Relaxed structures: Fm-3m Li2Te(110) on Pnma CaSnO3(001)

3 cells of Li2Te(110) on 2 of CaSnO3(001), with [1-1-2] along [010]; the film is strained by +1.2% and −0.7% in the plane and +0.1% along its normal. The learned potential PET-MAD placed the film on the substrate, for up to three pairs of terminations. DFT then relaxed up to 6 Å on each side of the interface, with the rest of the substrate held and the rest of the film rigid, and the same atoms of each slab alone.

The interface (28 Ca, 48 Li, 84 O, 28 Sn and 24 Te atoms), relaxed in r2SCAN+rVV10:
212
Lattice="0 7.8854 0 -11.3655 0 0 0 0 50.4" pbc="T T F"
O -9.509 0.077 7.082
O -3.827 0.077 7.082
O -9.509 3.865 7.082
O -3.826 3.865 7.082
O -6.019 5.914 7.296
O -0.336 5.914 7.296
Ca -8.397 5.916 7.562
Ca -2.715 5.916 7.562
Ca -8.431 1.973 7.831
Ca -2.748 1.973 7.831
Sn -11.22 4.022 8.026
Sn -5.537 4.022 8.026
Sn -11.22 7.806 8.024
Sn -5.537 7.806 8.024
O -6.051 1.972 8.092
O -0.369 1.972 8.092
O -7.366 4.301 9.01
O -1.683 4.301 9.01
O -7.364 7.527 9.009
O -1.681 7.527 9.009
O -10.357 4.285 9.821
O -4.674 4.285 9.821
O -10.356 7.541 9.82
O -4.673 7.541 9.82
O -8.798 1.97 10.103
O -3.115 1.97 10.103
Sn -8.537 3.944 10.695
Sn -2.855 3.944 10.695
Ca -6.029 5.914 10.709
Ca -0.346 5.914 10.709
Sn -8.537 7.883 10.695
Sn -2.854 7.883 10.695
Ca -11.1 1.972 10.79
Ca -5.417 1.972 10.79
O -8.314 5.915 11.269
O -2.631 5.915 11.269
O -6.861 0.44 11.822
O -1.178 0.44 11.822
O -6.862 3.503 11.822
O -1.179 3.503 11.822
O -9.665 0.425 12.389
O -3.982 0.425 12.389
O -9.665 3.517 12.389
O -3.982 3.517 12.389
O -11.148 5.914 12.906
O -5.465 5.914 12.906
Ca -8.218 1.971 13.399
Ca -2.535 1.971 13.399
Sn -5.683 0 13.476
Sn 0 0 13.476
Sn -5.683 3.943 13.476
Sn 0 3.943 13.476
Ca -8.83 5.914 13.554
Ca -3.147 5.914 13.554
O -5.9 1.971 14.046
O -0.218 1.971 14.046
O -7.383 4.368 14.563
O -1.7 4.368 14.563
O -7.383 7.46 14.563
O -1.7 7.46 14.563
O -10.224 4.368 15.145
O -4.542 4.368 15.145
O -10.224 7.46 15.145
O -4.542 7.46 15.145
O -8.742 1.971 15.662
O -3.059 1.971 15.662
Sn -8.524 0 16.231
Sn -2.841 0 16.231
Sn -8.524 3.943 16.231
Sn -2.841 3.943 16.231
Ca -5.989 5.914 16.154
Ca -0.306 5.914 16.154
Ca -11.059 1.971 16.309
Ca -5.377 1.971 16.309
O -8.307 5.914 16.801
O -2.624 5.914 16.801
O -6.824 0.425 17.318
O -1.141 0.425 17.318
O -6.824 3.517 17.318
O -1.141 3.517 17.318
O -9.665 0.425 17.9
O -3.982 0.425 17.9
O -9.665 3.517 17.9
O -3.982 3.517 17.9
O -11.148 5.914 18.417
O -5.465 5.914 18.417
Ca -8.218 1.971 18.909
Ca -2.535 1.971 18.909
Sn -5.683 0 18.986
Sn 0 0 18.986
Sn -5.683 3.943 18.986
Sn 0 3.943 18.986
Ca -8.83 5.914 19.064
Ca -3.147 5.914 19.064
O -5.9 1.971 19.556
O -0.218 1.971 19.556
O -7.383 4.368 20.073
O -1.7 4.368 20.073
O -7.383 7.46 20.073
O -1.7 7.46 20.073
O -4.519 4.392 20.637
O -4.527 7.471 20.645
O -10.217 4.351 20.654
O -10.194 7.439 20.65
O -3.075 1.974 21.148
O -8.766 1.97 21.18
Ca -5.956 5.939 21.646
Sn -2.833 0.022 21.729
Ca -0.291 5.89 21.654
Sn -8.501 0.014 21.757
Ca -5.357 1.941 21.777
Ca -11.044 2.065 21.769
Sn -8.532 3.938 21.763
Sn -2.838 3.93 21.758
O -8.256 5.913 22.307
O -2.592 5.927 22.282
O -6.719 0.363 22.741
O -1.093 0.502 22.681
O -6.82 3.445 22.732
O -1.073 3.589 22.764
O -4.061 3.438 23.343
O -3.966 0.329 23.462
O -9.638 0.401 23.459
O -9.694 3.628 23.486
O -5.295 5.855 23.977
O -11.195 5.981 23.969
Sn -0.085 0.108 24.355
Sn -5.789 3.917 24.375
Ca -8.784 5.884 24.518
Ca -2.948 6.028 24.514
Sn -5.746 7.838 24.502
Sn -0.184 3.959 24.57
Ca -2.946 1.927 24.784
Ca -8.478 2.003 24.755
O -11.084 1.976 25.224
O -5.448 2.024 25.193
O -2.083 4.02 25.371
O -7.418 4.257 25.43
O -7.489 7.574 25.381
O -1.687 7.799 25.463
Li -5.519 1.922 27.107
Li -10.748 2.104 27.135
Li -7.961 4.393 27.191
Li -2.352 4.393 27.153
Te -10.839 5.002 27.171
Te -4.326 7.144 27.202
Li -1.411 7.335 27.204
Li -7.22 7.368 27.219
Te -8.114 1.891 27.863
Te -3.928 3.312 29.368
Li -3.183 0.645 29.533
Te -0.356 0.623 29.554
Li -5.031 5.88 29.588
Li -1.147 3.222 29.731
Li -6.834 3.281 29.739
Te -7.762 5.88 29.683
Li -10.521 5.955 29.729
Li -8.895 0.503 29.864
Li -10.636 1.951 31.912
Te -7.798 1.954 31.913
Li -4.961 1.956 31.913
Li -8.75 4.585 31.913
Li -3.059 4.58 31.912
Te -0.222 4.582 31.913
Li -6.847 7.208 31.912
Te -4.01 7.211 31.913
Li -1.173 7.213 31.913
Li -8.75 0.642 34.208
Li -3.059 0.637 34.207
Te -0.222 0.64 34.207
Li -6.847 3.265 34.207
Te -4.01 3.268 34.207
Li -1.173 3.27 34.208
Li -10.636 5.894 34.207
Te -7.798 5.896 34.207
Li -4.961 5.899 34.208
Li -10.636 1.951 36.502
Te -7.798 1.954 36.502
Li -4.961 1.956 36.503
Li -8.75 4.585 36.503
Li -3.059 4.58 36.502
Te -0.222 4.582 36.502
Li -6.847 7.208 36.502
Te -4.01 7.211 36.502
Li -1.173 7.213 36.503
Li -8.75 0.642 38.797
Li -3.059 0.637 38.797
Te -0.222 0.64 38.797
Li -6.847 3.265 38.797
Te -4.01 3.268 38.797
Li -1.173 3.27 38.797
Li -10.636 5.894 38.797
Te -7.798 5.896 38.797
Li -4.961 5.899 38.797
Li -10.652 1.929 41.09
Te -7.798 1.953 41.102
Li -4.95 1.975 41.085
Li -8.739 4.603 41.085
Li -3.075 4.557 41.09
Te -0.221 4.582 41.102
Li -6.864 7.186 41.09
Te -4.009 7.21 41.102
Li -1.162 7.232 41.085
Li -8.875 0.491 43.186
Li -2.935 0.785 43.183
Li -1.298 3.119 43.186
Li -6.723 3.413 43.183
Li -5.087 5.748 43.186
Li -10.512 6.042 43.183
Te -0.222 0.638 43.359
Te -4.01 3.266 43.359
Te -7.799 5.895 43.359

The strained slab of Fm-3m Li2Te(110) alone (48 Li and 24 Te atoms), relaxed in r2SCAN+rVV10:
72
Lattice="0 7.8854 0 -11.3655 0 0 0 0 30.24" pbc="T T F"
Te -7.765 1.956 7.117
Te -0.19 4.585 7.117
Te -3.978 7.214 7.117
Li -5.055 1.813 7.291
Li -10.476 2.108 7.306
Li -8.841 4.443 7.285
Li -2.901 4.73 7.296
Li -1.265 7.069 7.291
Li -6.689 7.364 7.306
Li -3.039 0.62 9.382
Te -0.189 0.643 9.373
Li -8.704 0.667 9.388
Li -6.827 3.248 9.383
Te -3.977 3.272 9.372
Li -1.129 3.295 9.386
Li -10.616 5.874 9.384
Te -7.768 5.901 9.373
Li -4.915 5.923 9.387
Li -10.604 1.955 11.677
Te -7.767 1.958 11.677
Li -4.93 1.96 11.677
Li -8.719 4.589 11.677
Li -3.027 4.584 11.677
Te -0.19 4.586 11.677
Li -6.816 7.212 11.677
Te -3.979 7.215 11.677
Li -1.142 7.217 11.677
Li -8.719 0.646 13.972
Li -3.027 0.641 13.972
Te -0.19 0.644 13.972
Li -6.816 3.27 13.972
Te -3.979 3.272 13.972
Li -1.142 3.275 13.972
Li -10.604 5.898 13.972
Te -7.767 5.901 13.972
Li -4.93 5.903 13.972
Li -10.604 1.955 16.267
Te -7.767 1.958 16.267
Li -4.93 1.96 16.267
Li -8.719 4.589 16.267
Li -3.027 4.584 16.267
Te -0.19 4.586 16.267
Li -6.816 7.212 16.267
Te -3.979 7.215 16.267
Li -1.142 7.217 16.267
Li -8.719 0.646 18.562
Li -3.027 0.641 18.561
Te -0.19 0.644 18.561
Li -6.816 3.27 18.561
Te -3.979 3.272 18.561
Li -1.142 3.275 18.562
Li -10.604 5.898 18.561
Te -7.767 5.901 18.561
Li -4.93 5.903 18.562
Li -4.919 1.979 20.849
Li -8.707 4.607 20.849
Li -1.13 7.236 20.849
Li -10.621 1.933 20.855
Te -7.766 1.958 20.867
Li -3.044 4.561 20.855
Te -0.19 4.586 20.867
Li -6.833 7.19 20.855
Te -3.978 7.215 20.867
Li -2.903 0.789 22.948
Li -6.692 3.417 22.948
Li -10.48 6.046 22.948
Li -8.844 0.495 22.95
Li -1.267 3.123 22.95
Li -5.055 5.752 22.95
Te -0.19 0.642 23.123
Te -3.979 3.27 23.123
Te -7.767 5.899 23.123
